Relaxed structures: Au3Ti on amorphous ZrO2

The learned potential PET-MAD made the oxide and the electrode by melting and quenching. DFT then relaxed the atoms toward forces of 0.1 eV/Å.

A periodic stack of oxide and electrode (Au53O84Ti18Zr42), relaxed in r2SCAN:
197
Lattice="10.5 0 0 0 10.5 0 0 0 26.9281" pbc="T T T"
Zr 3.454 2.435 0.015
Zr 1.227 6.259 0.401
O 3.341 7.406 0.416
Zr 9.816 9.616 0.639
Zr 10.187 2.617 0.869
O 3.432 0.421 1.004
Zr 6.964 1.283 1.001
O 7.599 6.902 1.03
O 5.308 2.678 1.115
O 0.654 4.466 1.091
O 0.464 0.673 1.317
O 8.133 3.089 1.388
O 0.29 7.915 1.371
O 5.342 8.638 1.664
O 8.124 9.705 1.697
Zr 7.058 4.849 1.824
O 5.132 5.738 1.816
O 2.73 2.771 1.969
O 2.255 6.14 2.304
Zr 2.088 0.293 2.546
O 2.698 8.898 2.507
Zr 7.154 8.075 2.613
Zr 4.04 7.339 2.737
O 6.274 1.071 2.876
O 10.455 2.812 2.962
Zr 1.509 4.273 3.148
Zr 4.604 2.639 3.162
O 7.948 6.092 3.192
Zr 1.087 7.72 3.421
O 6.251 3.959 3.559
O 0.154 5.862 3.645
O 0.589 9.731 3.705
O 3.284 1.084 3.95
O 5.637 7.55 3.98
O 3.408 4.114 4.116
O 8.89 0.759 4.181
O 8.19 8.416 4.447
O 2.789 7.38 4.535
Zr 6.96 0.81 4.831
Zr 9.794 2.582 4.923
Zr 9.046 6.317 4.879
O 5.288 2.101 5.13
O 1.1 3.589 5.09
O 5.496 9.894 5.242
O 8.925 4.403 5.28
Zr 9.753 9.713 5.341
O 0.139 7.768 5.368
Zr 6.601 4.123 5.633
O 7.768 2.385 5.783
O 7.093 6.158 5.8
Zr 3.954 0.577 5.851
Zr 6.26 8.037 5.987
O 0.082 1.022 6.115
Zr 2.943 3.994 6.162
O 2.416 9.831 6.325
O 7.84 10.053 6.419
O 4.869 4.342 6.513
Zr 2.519 7.599 6.521
O 2.664 1.971 6.75
O 4.468 7.658 6.688
O 2.206 5.688 6.859
Ti 1.368 0.607 7.427
Au 10.344 8.821 8.148
Au 7.659 2.267 8.319
Ti 7.8 10.136 8.29
Au 5.248 0.824 8.402
Au 7.885 4.9 8.522
Au 7.924 7.534 8.526
Au 5.492 8.695 9
Au 10.263 1.959 9.321
Au 2.465 9.222 9.339
Au 2.585 1.618 9.742
Au 10.035 4.771 10.357
Au 5.821 5.263 10.431
Au 1.404 6.847 10.478
Ti 0.223 10.043 10.457
Au 5.25 2.514 10.553
Ti 7.864 3.254 10.726
Au 3.158 4.334 10.842
Au 4.007 7.5 10.969
Au 9.353 7.617 10.983
Ti 4.214 10.312 11.019
Au 6.889 10.48 11.04
Ti 6.719 7.834 11.207
Ti 1.007 2.932 11.536
Au 9.207 1.23 11.82
Au 1.865 0.468 12.355
Au 7.812 5.494 12.395
Ti 5.186 3.931 12.893
Ti 2.407 5.729 12.857
Au 5.198 1.333 13.116
Au 2.11 8.265 13.125
Au 10.008 9.393 13.107
Au 10.492 4.951 13.204
Au 5.188 6.462 13.209
Au 5.348 9.146 13.283
Au 7.655 2.947 13.509
Ti 7.662 0.145 13.814
Au 2.798 2.808 13.773
Au 0.066 2.171 14.032
Au 7.875 7.814 13.951
Au 3.306 0.043 14.763
Ti 0.132 7.268 14.793
Au 3.522 5.045 15.163
Ti 3.59 7.831 15.221
Au 8.777 5.286 15.364
Au 6.071 3.959 15.687
Ti 0.904 4.32 15.66
Au 5.774 1.35 15.868
Au 8.602 1.719 15.861
Au 5.979 6.614 15.863
Au 9.184 9.386 15.851
Au 5.917 9.238 16.137
Au 1.588 1.671 16.308
Au 1.43 9.128 16.275
Au 1.965 6.485 16.986
Au 3.597 10.462 17.638
Au 4.351 2.617 17.91
Au 7.35 5.298 17.908
Au 7.673 0.229 18.038
Ti 4.657 5.188 18.013
Au 10.045 5.444 17.967
Au 7.824 7.942 17.951
Au 9.877 2.725 18.103
Au 4.267 7.708 18.097
Au 10.439 0.057 18.239
Ti 7.081 2.745 18.174
Au 1.957 3.887 18.234
Ti 10.468 7.956 18.374
Ti 5.717 9.66 19.222
Ti 1.966 1.327 19.305
O 6.773 3.147 19.978
O 4.839 5.197 20.037
Au 2.851 8.97 20.002
Zr 6.598 6.686 20.348
O 0.04 7.866 20.277
O 5.325 0.462 20.496
O 6.604 8.745 20.619
O 3.193 2.11 20.736
O 1.731 5.263 20.914
O 0.965 1.139 21.04
Zr 4.979 3.203 21.021
O 8.179 5.691 21.019
Zr 10.279 5.902 20.987
Zr 3.427 6.33 21.17
O 10.191 3.768 21.297
Zr 0.398 9.683 21.404
Zr 8.184 3.512 21.535
O 8.031 1.599 21.574
Zr 6.898 0.052 21.813
Zr 1.612 3.172 21.844
O 8.857 9.697 21.862
Zr 3.567 0.371 21.986
O 5.293 6.901 21.96
O 3.556 4.216 22.307
O 6.327 4.072 22.443
O 5.232 1.716 22.6
O 10.24 6.082 22.914
O 2.142 9.795 23.036
O 2.97 6.731 23.128
O 5.121 9.802 23.093
O 2.452 1.754 23.198
O 0.112 8.522 23.203
O 8.633 3.476 23.601
O 1.233 3.964 23.738
Zr 5.25 7.814 23.832
O 7.436 0.383 23.949
O 7.288 8.083 23.912
Zr 8.893 9.312 23.886
O 10.161 0.62 24.19
Zr 3.044 4.746 24.295
Zr 1.807 8.059 24.271
Zr 6.492 4.267 24.486
O 7.962 5.647 24.537
Zr 5.442 1.145 24.585
Zr 10.021 5.022 24.586
O 4.943 5.712 24.569
Zr 1.665 0.718 24.784
Zr 8.769 1.907 24.879
O 4.47 3.091 24.957
O 3.701 8.536 24.973
O 1.601 6.166 25.237
O 6.854 2.449 25.428
O 3.681 0.647 25.485
O 1.249 9.407 25.751
O 9.753 3.372 25.895
O 8.93 8.807 25.919
Zr 7.825 7.043 25.989
O 5.784 7.695 26.001
O 9.821 6.229 26.241
O 1.56 2.105 26.272
O 5.944 0.146 26.547
O 3.2 4.631 26.521
O 6.568 5.03 26.613
O 8.867 1.047 26.835
Zr 4.727 5.999 26.768
Zr 4.292 9.338 26.891

A periodic stack of oxide and electrode (Au53O84Ti18Zr42), relaxed in r2SCAN:
197
Lattice="10.5 0 0 0 10.5 0 0 0 27.3506" pbc="T T T"
Zr 2.158 3.45 -0.002
Zr 7.157 0.932 0.144
O 5.874 9.718 0.158
Zr 6.844 5.568 0.255
O 3.046 1.469 0.351
Zr 9.296 3.18 0.604
O 0.514 4.552 0.915
O 2.878 6.326 1.065
Zr 9.005 8.622 1.185
O 0.227 2.02 1.325
Zr 1.885 8.278 1.312
O 0.006 7.037 1.388
O 7.628 2.503 1.608
O 8.447 4.933 1.657
O 0.321 9.533 1.745
O 8.359 0.008 1.916
O 5.559 1.205 1.909
O 5.739 5.081 1.892
O 3.203 3.534 1.97
O 3.226 9.861 2.056
Zr 3.61 1.553 2.336
O 7.82 7.709 2.46
Zr 0.02 0.735 2.813
Zr 3.633 5.38 2.792
Zr 10.395 5.485 2.817
Zr 7.049 4.285 3.223
Zr 7.117 0.76 3.294
O 2.276 7.736 3.271
O 1.812 1.416 3.447
O 5.859 9.554 3.512
O 1.719 5.236 3.599
O 9.05 1.696 3.775
O 4.738 7.061 3.806
Zr 3.922 9.037 3.801
O 9.16 4.391 4.136
O 4.878 4.322 4.228
O 10.156 6.979 4.218
Zr 6.997 8.043 4.228
O 4.127 0.884 4.396
O 6.789 2.55 4.374
O 7.083 5.863 4.582
O 8.058 9.826 4.582
O 0.276 10.471 4.888
Zr 1.491 7.181 5.176
O 2.675 9.26 5.342
Zr 2.126 0.823 5.425
Zr 9.192 2.622 5.542
Zr 5.084 2.519 5.611
Zr 5.094 5.913 5.748
O 0.612 2.69 5.865
O 3.105 2.711 5.899
O 3.012 5.891 5.931
Zr 8.95 5.882 5.857
O 8.255 7.811 6.015
O 5.723 7.851 6.048
O 0.45 5.506 6.144
Zr 9.398 9.654 6.121
O 8.247 4.076 6.628
Zr 1.865 4.163 6.61
O 0.414 8.212 6.649
O 8.644 1.05 6.715
O 5.967 1.25 6.826
O 5.493 4.134 6.852
Ti 6.895 7.576 7.511
Ti 6.966 4.728 7.942
Au 1.528 0.473 8.139
Ti 7.253 0.964 8.08
Ti 0.596 8.404 8.534
Au 8.551 9.166 8.852
Au 4.747 6.394 9.007
Au 9.065 6.359 9.001
Au 1.917 3.204 9.129
Au 3.102 8.721 9.142
Au 5.782 9.415 9.127
Au 3.98 1.087 9.276
Au 1.415 5.948 9.274
Au 9.707 3.604 9.407
Ti 4.522 3.622 9.688
Au 9.967 0.846 9.848
Au 7.074 2.838 9.866
Au 6.889 5.65 10.617
Au 7.486 0.227 11.068
Au 10.077 8.683 11.249
Au 1.977 0.045 11.332
Ti 2.096 7.629 11.347
Au 4.728 8.248 11.466
Au 3.554 5.401 11.637
Ti 4.88 0.555 11.706
Ti 0.053 2.587 11.78
Au 2.771 2.743 11.75
Au 0.2 5.508 11.83
Au 5.444 3.301 12.215
Au 8.376 3.973 12.347
Ti 8.41 6.978 12.46
Au 9.685 0.428 13.051
Au 5.921 6.235 13.14
Ti 7.186 1.594 13.306
Au 6.793 9.031 13.302
Au 1.285 8.97 13.574
Ti 2.151 1.008 13.884
Au 1.264 3.586 13.917
Au 2.018 6.297 13.915
Ti 3.953 8.223 13.971
Au 4.827 0.325 14.368
Au 9.355 5.636 14.583
Ti 9.275 2.686 14.681
Au 3.967 2.988 14.721
Au 9.181 8.49 14.656
Au 6.83 4.023 14.808
Au 4.409 5.809 15.411
Ti 7.124 6.863 15.521
Au 7.861 0.335 15.553
Au 0.32 0.676 15.781
Ti 0.871 7.73 15.953
Au 2.7 9.801 15.982
Ti 5.937 2.027 16.28
Au 0.925 4.948 16.261
Au 5.102 8.522 16.269
Ti 2.16 2.532 16.676
Au 9.946 2.895 17.366
Au 6.02 4.572 17.503
Au 8.926 8.209 17.456
Au 8.639 5.369 17.578
Au 3.265 4.762 17.878
Au 6.514 10.25 18.033
Au 9.291 0.351 18.286
Au 4.244 2.26 18.332
Au 6.398 7.19 18.269
Au 3.357 7.438 18.284
Au 1.046 9.334 18.259
Au 7.42 2.395 18.442
Au 0.576 6.598 18.375
Ti 3.851 10.14 18.462
Au 1.622 1.408 19.023
O 0.851 5.199 20.321
O 7.787 8.795 20.25
O 4.176 9.916 20.263
Zr 2.288 6.49 20.841
Zr 9.664 8.549 20.834
O 5.511 2.949 20.931
O 8.656 3.462 21.019
O 1.311 8.348 21.067
Zr 6.091 9.34 21.063
O 9.698 10.442 21.401
O 9.072 6.525 21.488
Zr 10.021 4.691 21.706
Zr 2.725 9.648 21.828
O 3.095 4.852 21.928
Zr 3.872 2.966 21.956
O 3.587 7.607 21.976
O 6.886 0.324 22.16
O 2.673 1.294 22.173
Zr 7.059 3.196 22.232
O 6.388 7.709 22.26
O 1.026 6.358 22.844
O 4.603 9.656 22.797
Zr 8.813 0.138 23.149
O 9.407 8.553 23.092
O 0.61 3.676 23.335
O 6.073 4.581 23.267
O 5.315 2.227 23.405
O 8.682 4.656 23.425
Zr 8.22 6.684 23.379
O 1.594 9.758 23.548
Zr 4.863 7.572 23.621
O 8.014 2.087 23.705
Zr 2.216 5.122 23.9
O 3.165 3.246 24.013
Zr 5.654 0.355 24.094
O 10.306 1.13 24.121
Zr 1.848 1.46 24.155
Zr 0.771 8.023 24.326
O 4.265 5.666 24.603
O 2.683 7.351 24.617
O 7.372 9.869 24.56
Zr 9.542 3.057 24.698
O 6.715 7.046 24.66
O 9.694 6.729 24.832
O 3.418 0.604 25.043
Zr 5.165 3.771 24.952
O 5.006 8.988 25.181
O 1.115 2.591 25.825
O 1.622 5.356 25.946
O 5.707 1.327 26.033
Zr 6.85 8.489 26.126
O 9.346 4.417 26.247
O 6.603 4.188 26.274
Zr 3.522 6.548 26.446
O 0.69 8.013 26.44
O 8.638 1.949 26.488
O 3.835 4.247 26.628
Zr 10.329 6.152 26.764
Zr 4.062 10.379 26.825
O 8.33 9.68 26.943
O 5.471 6.904 27.008
O 3.142 8.581 27.095
O 8.246 7.081 27.157

A periodic stack of oxide and electrode (Au53O84Ti18Zr42), relaxed in r2SCAN:
197
Lattice="10.5 0 0 0 10.5 0 0 0 27.5101" pbc="T T T"
O 2.831 1.985 0.113
Zr 7.53 2.097 0.322
O 9.398 3.069 0.282
Zr 3.829 3.928 0.338
Zr 7.478 9.344 0.321
O 5.501 5.194 0.438
O 1.537 7.991 0.569
O 5.391 2.248 0.659
O 0.688 0.619 0.917
O 2.75 5.461 1.115
O 9.477 8.723 1.067
O 3.136 10.148 1.243
O 8.461 0.498 1.272
O 7.801 5.867 1.293
O 5.923 10.387 1.352
O 0.039 5.708 1.64
O 1.138 3.163 1.737
Zr 5.861 6.531 1.977
O 4.462 7.969 1.971
Zr 2.365 1.464 2.226
O 7.49 2.935 2.206
O 7.126 8.208 2.243
Zr 2.375 8.506 2.348
O 3.759 3.341 2.397
Zr 9.57 3.682 2.364
Zr 9.084 7.067 2.528
Zr 9.902 10.404 2.585
Zr 5.66 2.215 2.956
Zr 2.128 4.699 2.983
Zr 5.359 9.507 3.196
O 1.544 10.343 3.206
O 4.149 0.8 3.268
O 9.933 1.871 3.33
O 0.16 8.385 3.279
O 2.243 6.733 3.37
O 8.67 5.144 3.468
O 6.586 0.615 3.909
O 5.761 6.162 3.881
O 0.381 4.25 4.079
O 3.57 8.905 4.183
O 2.175 2.151 4.292
O 9.009 10.041 4.41
O 8.775 7.293 4.624
O 5.601 3.197 4.657
O 3.006 4.851 4.84
O 6.188 8.827 5.036
Zr 2.568 0.056 5.136
Zr 0.28 2.382 5.309
Zr 9.433 5.384 5.308
Zr 2.617 6.945 5.344
Zr 10.283 8.644 5.419
Zr 7.439 10.33 5.622
Zr 6.16 6.894 5.696
O 0.59 0.432 5.75
O 0.528 6.594 5.796
O 9.066 3.408 5.88
O 1.79 8.752 5.944
Zr 3.466 3.17 5.973
O 3.746 1.163 6.244
Zr 6.823 3.401 6.233
O 7.481 5.419 6.203
O 4.321 6.822 6.311
O 7.196 1.502 6.579
O 1.555 3.278 6.601
O 8.692 8.91 6.806
O 5.06 3.787 7.099
Ti 8.387 8.689 8.614
Au 5.868 7.754 8.706
Au 2.006 3.375 8.939
Au 4.056 1.439 9.007
Au 5.559 4.995 9.019
Au 6.356 10.437 9.044
Au 1.318 0.71 9.224
Au 9.049 0.657 9.162
Au 8.215 6.183 9.523
Au 0.343 8.601 9.486
Au 3.328 9.223 9.451
Au 3.494 5.073 10.956
Au 5.402 2.996 11.091
Ti 2.682 2.311 11.202
Au 8.213 3.909 11.229
Au 0.638 4.531 11.212
Ti 4.777 0.178 11.339
Au 10.322 1.902 11.332
Ti 6.174 5.843 11.34
Au 7.435 1.172 11.439
Au 1.657 7.11 11.388
Au 7.009 8.388 11.536
Ti 9.526 7.117 11.61
Au 4.307 7.878 11.618
Ti 1.698 9.849 11.694
Au 9.481 9.727 11.965
Ti 9.845 3.738 13.426
Au 4.072 2.509 13.547
Ti 2.287 5.062 13.461
Au 7.721 5.517 13.537
Au 1.39 1.899 13.614
Ti 6.746 2.96 13.581
Au 3.534 10.259 13.624
Au 4.975 5.17 13.671
Au 6.439 10.407 13.708
Au 8.896 1.329 14.012
Au 2.417 7.744 14.031
Ti 5.333 7.897 14.017
Au 10.35 6.267 14.062
Au 8.189 8.181 14.169
Au 0.399 9.782 14.307
Au 1.004 3.969 15.567
Ti 2.756 1.853 15.938
Au 4 6.473 15.933
Au 5.145 3.068 16.025
Ti 5.819 0.292 16.253
Ti 10.355 1.557 16.328
Au 7.866 2.586 16.28
Au 6.947 5.248 16.295
Ti 1.331 6.582 16.28
Au 3.314 9.803 16.312
Au 8.45 10.044 16.392
Au 6.329 8.078 16.483
Au 9.148 7.076 16.622
Au 0.56 9.164 16.952
Au 2.994 4.403 17.538
Au 10.489 4.972 18
Au 4.146 1.614 18.247
Au 2.654 7.657 18.316
Au 1.336 2.359 18.416
Ti 6.373 3.631 18.535
Au 5.058 6.162 18.488
Au 6.928 0.907 18.664
Au 4.949 9.307 18.654
Au 8.892 2.922 19.011
Au 8.042 5.979 19.009
Ti 2.157 10.21 18.96
Au 10.055 0.325 19.14
Au 8.037 8.848 19.131
Ti 0.042 7.673 19.375
O 6.006 3.744 20.402
Ti 6.147 7.475 20.424
O 0.911 6.273 20.453
Zr 3.011 6.378 20.746
O 2.473 10.076 20.807
O 3.096 4.454 20.898
O 4.675 1.542 21.21
Zr 7.635 4.553 21.344
O 10.209 8.251 21.337
Zr 4.563 10.155 21.283
O 4.635 7.212 21.634
Zr 4.494 3.411 21.821
O 6.305 9.19 21.786
Zr 0.61 10.131 21.783
O 7.063 6.501 21.987
O 9.521 4.404 22.077
Zr 8.242 8.619 22.212
Zr 0.219 6.245 22.329
O 1.179 1.499 22.545
O 2.037 7.111 22.729
O 9.249 10.302 22.82
O 6.268 3.879 23.009
Zr 0.078 3.007 23.255
O 4.016 10.197 23.277
O 4.051 5.174 23.383
O 9.27 7.166 23.4
Zr 5.584 6.388 23.517
O 1.468 9.629 23.525
O 3.767 2.61 23.594
O 1.041 4.768 23.575
O 6.694 1.012 23.993
O 7.443 8.903 24.218
Zr 2.551 0.825 24.268
O 9.103 2.365 24.286
O 4.559 7.894 24.392
Zr 2.451 8.013 24.569
Zr 5.574 9.782 24.645
Zr 5.758 2.691 24.716
Zr 8.613 0.469 24.751
Zr 2.712 4.366 24.776
O 1.516 2.551 24.937
O 7.031 6.046 24.922
O 4.51 1.04 25.445
Zr 8.822 7.46 25.368
O 2.546 6.274 25.616
O 0.51 7.781 25.7
O 2.437 9.834 25.844
O 0 0.798 25.931
O 4.361 3.819 25.867
O 9.068 9.349 26.132
O 7.044 3.399 26.196
O 7.309 0.611 26.444
O 9.453 5.811 26.455
O 5.433 9.332 26.573
O 1.659 4.225 26.718
Zr 7.373 5.368 26.886
O 7.384 7.517 26.906
Zr 0.479 9.521 26.957
Zr 0.756 2.36 27.1
Zr 0.996 6.132 27.287
Zr 4.445 0.38 27.464

A periodic stack of oxide and electrode (Au53O84Ti18Zr42), relaxed in r2SCAN:
197
Lattice="10.5 0 0 0 10.5 0 0 0 26.4473" pbc="T T T"
Zr 7.323 8.829 0.011
O 8.579 3.025 0.163
Zr 7.832 5.45 0.153
O 8.16 0.205 0.282
Zr 6.727 1.978 0.311
Zr 4.2 4.844 0.387
Zr 1.428 7.674 0.522
Zr 3.971 10.1 0.494
O 6.146 4.093 0.868
O 2.496 5.94 0.866
O 0.337 3.898 1.244
O 8.164 7.352 1.276
O 10.395 1.282 1.369
O 0.155 9.19 1.427
O 5.106 1.27 1.572
O 3.018 8.506 1.551
O 2.627 0.658 1.653
O 3.094 3.648 1.666
O 5.604 9.102 1.692
O 5.078 6.137 1.922
O 0.333 6.668 2.011
O 8.27 4.752 2.1
O 7.489 1.869 2.285
Zr 9.305 2.875 2.319
Zr 1.549 4.976 2.486
Zr 0.897 0.13 2.742
Zr 3.631 2.102 2.871
Zr 6.598 0.109 3.03
Zr 9.309 7.703 3.001
Zr 4.358 7.774 2.988
Zr 6.479 4.975 3.065
O 8.307 9.538 3.138
O 2.688 6.41 3.619
O 5.104 3.555 3.67
O 10.054 1.411 3.83
O 10.385 4.007 3.805
O 7.791 6.543 3.995
O 4.929 0.99 4.137
O 2.17 1.228 4.082
O 0.221 9.136 4.138
O 2.415 3.756 4.204
O 5.687 8.975 4.282
O 3.079 8.847 4.426
O 5.25 6.295 4.508
O 7.507 3.919 4.643
O 10.334 6.587 4.708
O 7.498 0.908 4.804
Zr 0.87 2.564 5.076
Zr 1.611 7.568 5.129
Zr 3.756 4.994 5.175
Zr 9.157 10.352 5.196
Zr 6.085 2.462 5.357
Zr 9.021 5.137 5.397
Zr 6.677 7.557 5.593
O 8.283 8.636 5.68
Zr 4.359 10.047 5.668
O 0.427 0.705 6.083
O 9.751 3.363 6.212
O 2.526 6.131 6.19
O 4.808 3.731 6.256
O 5.486 0.903 6.536
O 7.406 5.929 6.636
O 5.151 8.45 6.763
Ti 0.869 0.466 7.826
Au 2.101 8.537 7.887
Au 1.852 3.033 7.957
Ti 9.741 3.252 8.071
Au 9.98 8.555 8.13
Au 8.77 0.547 8.256
Au 3.445 0.478 8.351
Au 7.22 3.035 8.459
Ti 7.403 5.685 8.495
Au 9.972 5.821 8.471
Au 4.529 3.073 8.618
Ti 4.698 8.404 8.592
Au 2.117 5.803 8.819
Au 7.435 8.407 8.849
Au 6.11 0.37 8.93
Au 4.787 5.853 9.09
Au 0.212 1.81 10.172
Au 2.793 3.798 10.619
Au 8.947 4.394 10.712
Au 1.424 7.83 10.68
Au 2.208 10.456 10.81
Au 7.818 1.617 10.929
Ti 9.324 7.258 10.897
Au 6.015 4.134 10.992
Au 4.564 1.538 11.067
Au 6.786 6.85 11.171
Ti 6.674 9.536 11.181
Au 4.177 8.03 11.349
Au 9.523 9.874 11.355
Ti 0.881 5.301 11.45
Au 0.045 2.78 12.709
Ti 2.62 2.507 12.907
Au 3.688 5.298 12.927
Ti 4.034 10.202 12.901
Au 7.864 3.111 13.244
Au 9.148 5.709 13.328
Au 6.672 0.42 13.422
Ti 6.408 5.44 13.4
Au 0.92 7.439 13.392
Au 1.363 10.462 13.425
Ti 8.68 8.4 13.459
Au 5.181 2.853 13.576
Au 5.987 8.241 13.729
Au 9.303 0.779 14.261
Au 1.34 4.767 14.273
Au 3.197 8.474 14.752
Au 3.294 1.084 15.165
Au 9.611 3.439 15.464
Ti 3.514 3.799 15.464
Au 4.779 6.118 15.474
Au 10.405 9.075 15.53
Au 7.651 6.699 15.616
Ti 6.933 3.914 15.675
Ti 7.692 9.616 15.73
Ti 10.205 6.445 15.805
Au 6.011 1.243 16.119
Au 5.214 8.761 16.63
Au 1.662 5.033 17.112
Au 1.628 0.105 17.166
Au 1.857 7.889 17.159
Ti 7.815 2.243 17.73
Au 2.811 2.513 17.678
Au 5.234 3.685 17.663
Au 8.671 4.692 17.82
Au 0.074 2.395 17.852
Au 9.316 10.497 17.862
Ti 6.415 6.125 17.974
Au 3.856 6.384 18.28
Au 7.537 8.519 18.272
Au 10.09 6.941 18.352
Ti 5.053 8.673 19.36
O 7.256 2.086 19.55
O 6.578 5.822 19.906
O 5.523 10.418 19.998
O 0.476 10.046 20.115
O 2.877 1.531 20.349
O 3.341 8.904 20.291
Zr 7.581 0.134 20.419
O 0.946 3.342 20.445
Zr 6.992 3.915 20.416
Zr 0.28 5.22 20.675
O 10.285 7.263 20.706
O 4.897 4.079 20.843
Zr 8.014 7.211 20.78
O 5.774 7.854 20.934
Zr 0.743 1.332 21.003
Zr 1.344 8.62 20.99
O 8.731 5.046 21.143
O 2.405 5.478 21.132
Zr 4.515 6.216 21.135
Zr 2.969 3.372 21.246
Zr 4.011 0.176 21.37
O 9.224 1.37 21.364
O 8.398 9.111 21.515
O 2.091 10.214 22.217
O 6.777 0.605 22.291
O 7.203 3.494 22.443
O 1.68 2.301 22.609
O 5.723 5.836 22.739
O 4.371 1.75 22.829
O 0.29 5.345 22.754
O 8.278 6.959 22.923
O 3.369 7.191 22.883
O 0.58 8.453 22.99
O 4.473 9.436 22.968
O 3.453 4.105 23.129
Zr 8.334 1.709 23.195
Zr 8.659 4.987 23.38
Zr 9.13 8.716 23.537
Zr 2.1 5.671 23.672
Zr 5.484 3.901 23.803
O 9.518 3.184 23.851
Zr 2.515 8.989 24.042
O 9.352 0.237 24.098
Zr 5.554 0.264 24.064
Zr 5.353 7.361 24.202
O 6.849 9.002 24.298
Zr 2.68 2.301 24.393
O 6.741 1.986 24.581
O 7.099 4.701 24.74
O 3.486 0.455 24.966
O 4.388 5.645 24.967
O 1.719 7.118 24.98
O 1.793 4.15 25.07
O 0.887 1.686 25.346
O 4.442 3.083 25.447
O 9.479 5.385 25.386
O 4.107 8.485 25.385
O 9.256 8.594 25.551
Zr 10.464 3.492 25.748
O 6.564 6.961 25.818
O 1.512 9.5 25.764
O 5.824 0.06 26.053
Zr 10.193 0.036 26.167
